Relaxed structures from a DFT study of these cases:
- an inhibitor layer of (dimethylamino)trimethylsilane (bound by SiMe3(NMe2) → SiC3H9* + C2H6N*) on W(110), with half a layer of O in threefold hollows (2×1)
- a full inhibitor layer of (dimethylamino)trimethylsilane (bound by SiMe3(NMe2) → SiC3H9* + C2H6N*) on W(110), with half a layer of O in threefold hollows (2×1)

They can include metastable forms and reference structures, such as a clean host or a free molecule. Learned potentials proposed many of the starting structures, and made any amorphous part.

A slab (O12W96), relaxed in r2SCAN+rVV10 with the first 48 atoms held:
108
Lattice="13.7798 0 0 -3.9889 12.308 0 0 0 25" pbc="T T F"
W 4.714 0.513 6
W 11.604 0.513 6
W 0.363 1.538 6
W 7.253 1.538 6
W 2.901 2.564 6
W 9.791 2.564 6
W 5.439 3.59 6
W 12.329 3.59 6
W 1.088 4.615 6
W 7.978 4.615 6
W 3.626 5.641 6
W 10.516 5.641 6
W -0.725 6.667 6
W 6.165 6.667 6
W 1.813 7.692 6
W 8.703 7.692 6
W -2.538 8.718 6
W 4.351 8.718 6
W 0 9.744 6
W 6.89 9.744 6
W 2.538 10.77 6
W 9.428 10.77 6
W -1.813 11.795 6
W 5.077 11.795 6
W 0 0 8.235
W 6.89 0 8.235
W 2.538 1.026 8.235
W 9.428 1.026 8.235
W 5.077 2.051 8.235
W 11.967 2.051 8.235
W 0.725 3.077 8.235
W 7.615 3.077 8.235
W 3.264 4.103 8.235
W 10.154 4.103 8.235
W -1.088 5.128 8.235
W 5.802 5.128 8.235
W 1.45 6.154 8.235
W 8.34 6.154 8.235
W 3.989 7.18 8.235
W 10.879 7.18 8.235
W -0.363 8.205 8.235
W 6.527 8.205 8.235
W 2.176 9.231 8.235
W 9.066 9.231 8.235
W -2.176 10.257 8.235
W 4.714 10.257 8.235
W 0.363 11.282 8.235
W 7.253 11.282 8.235
W 4.696 0.516 10.459
W 11.586 0.515 10.459
W 0.349 1.544 10.5
W 7.239 1.544 10.499
W 2.883 2.567 10.459
W 9.773 2.567 10.459
W 5.426 3.595 10.5
W 12.317 3.595 10.5
W 1.07 4.618 10.46
W 7.96 4.618 10.459
W 3.613 5.647 10.5
W 10.503 5.646 10.499
W -0.743 6.669 10.459
W 6.147 6.67 10.46
W 1.8 7.698 10.5
W 8.69 7.698 10.5
W -2.557 8.72 10.459
W 4.334 8.721 10.459
W -0.013 9.749 10.5
W 6.877 9.749 10.5
W 2.521 10.772 10.46
W 9.411 10.772 10.46
W -1.826 11.801 10.5
W 5.064 11.801 10.499
W 6.774 0.042 12.662
W 13.664 0.042 12.661
W 2.569 1.009 12.712
W 9.459 1.008 12.713
W 4.96 2.093 12.661
W 11.85 2.092 12.662
W 0.755 3.059 12.713
W 7.645 3.06 12.713
W 3.147 4.144 12.662
W 10.037 4.144 12.661
W -1.057 5.111 12.713
W 5.832 5.111 12.712
W 1.334 6.195 12.662
W 8.224 6.194 12.661
W 4.02 7.163 12.713
W 10.909 7.162 12.712
W -0.479 8.247 12.661
W 6.411 8.247 12.662
W 2.206 9.214 12.713
W 9.096 9.213 12.713
W -2.292 10.298 12.662
W 4.597 10.298 12.662
W 0.394 11.265 12.713
W 7.283 11.265 12.712
O 0.909 1.34 13.853
O 7.797 1.341 13.853
O -0.907 3.392 13.853
O 5.984 3.393 13.853
O 4.17 5.443 13.853
O 11.061 5.443 13.853
O 2.358 7.494 13.853
O 9.247 7.494 13.853
O 0.544 9.546 13.853
O 7.435 9.546 13.853
O -1.269 11.597 13.853
O 5.622 11.597 13.853

A slab (C5H15NO12SiW96), relaxed in r2SCAN+rVV10 with the first 48 atoms held:
130
Lattice="13.7798 0 0 -3.9889 12.308 0 0 0 25" pbc="T T F"
W 4.714 0.513 6
W 11.604 0.513 6
W 0.363 1.538 6
W 7.253 1.538 6
W 2.901 2.564 6
W 9.791 2.564 6
W 5.439 3.59 6
W 12.329 3.59 6
W 1.088 4.615 6
W 7.978 4.615 6
W 3.626 5.641 6
W 10.516 5.641 6
W -0.725 6.667 6
W 6.165 6.667 6
W 1.813 7.692 6
W 8.703 7.692 6
W -2.538 8.718 6
W 4.351 8.718 6
W 0 9.744 6
W 6.89 9.744 6
W 2.538 10.77 6
W 9.428 10.77 6
W -1.813 11.795 6
W 5.077 11.795 6
W 0 0 8.235
W 6.89 0 8.235
W 2.538 1.026 8.235
W 9.428 1.026 8.235
W 5.077 2.051 8.235
W 11.967 2.051 8.235
W 0.725 3.077 8.235
W 7.615 3.077 8.235
W 3.264 4.103 8.235
W 10.154 4.103 8.235
W -1.088 5.128 8.235
W 5.802 5.128 8.235
W 1.45 6.154 8.235
W 8.34 6.154 8.235
W 3.989 7.18 8.235
W 10.879 7.18 8.235
W -0.363 8.205 8.235
W 6.527 8.205 8.235
W 2.176 9.231 8.235
W 9.066 9.231 8.235
W -2.176 10.257 8.235
W 4.714 10.257 8.235
W 0.363 11.282 8.235
W 7.253 11.282 8.235
W -0.743 6.671 10.449
W 4.697 0.519 10.456
W 11.586 0.511 10.451
W 0.353 1.548 10.489
W 7.241 1.546 10.494
W 2.885 2.574 10.457
W 9.775 2.565 10.457
W 5.427 3.595 10.496
W 12.319 3.593 10.496
W 1.075 4.622 10.458
W 7.957 4.612 10.452
W 10.505 5.641 10.49
W 3.614 5.653 10.499
W 6.146 6.672 10.457
W 1.804 7.701 10.503
W 8.687 7.687 10.493
W -2.562 8.723 10.477
W 4.332 8.724 10.463
W 6.887 9.742 10.502
W -0.027 9.758 10.501
W 2.521 10.777 10.458
W 9.426 10.761 10.483
W -1.82 11.805 10.509
W 5.065 11.798 10.5
W 13.647 0.07 12.628
W 1.308 6.194 12.647
W 8.219 6.199 12.643
W -0.466 8.239 12.646
W 6.766 0.047 12.656
W 2.574 1 12.704
W 9.458 1.008 12.707
W 4.963 2.097 12.659
W 11.857 2.093 12.66
W 0.768 3.06 12.71
W 7.644 3.058 12.705
W 3.155 4.148 12.654
W 10.035 4.143 12.658
W -1.041 5.106 12.707
W 5.828 5.114 12.704
W 10.898 7.132 12.688
W 4.014 7.173 12.714
W 6.411 8.263 12.664
W 2.191 9.219 12.703
W 4.586 10.297 12.674
W 0.378 11.262 12.709
W 7.267 11.26 12.699
W 9.121 9.218 12.805
W -2.279 10.263 12.79
O 7.801 1.337 13.849
O 0.935 1.366 13.845
O 11.084 5.423 13.849
O -0.901 3.383 13.854
O 5.997 3.399 13.853
O 4.185 5.446 13.86
O 9.253 7.404 13.874
O 0.556 9.553 13.862
O 7.407 9.56 13.882
O -1.216 11.649 13.913
O 5.621 11.6 13.857
O 2.427 7.467 14.091
N 10.32 9.917 14.552
H 9.147 11.702 14.749
H -2.412 8.125 15.076
C 9.788 11.027 15.347
C -2.879 8.991 15.546
Si 2.517 7.35 15.813
H -3.184 11.622 15.782
H 2.703 4.877 15.924
H 1.007 5.386 15.891
H 4.973 6.994 15.927
H 4.578 8.721 15.947
H -2.107 9.516 16.119
H 9.129 10.65 16.138
H 10.123 8.632 16.226
C 1.999 5.63 16.282
C 4.266 7.736 16.303
H 0.316 8.402 16.251
H 1.596 9.613 16.285
C 1.348 8.585 16.554
H 1.948 5.557 17.372
H 4.335 7.743 17.395
H 1.403 8.493 17.643
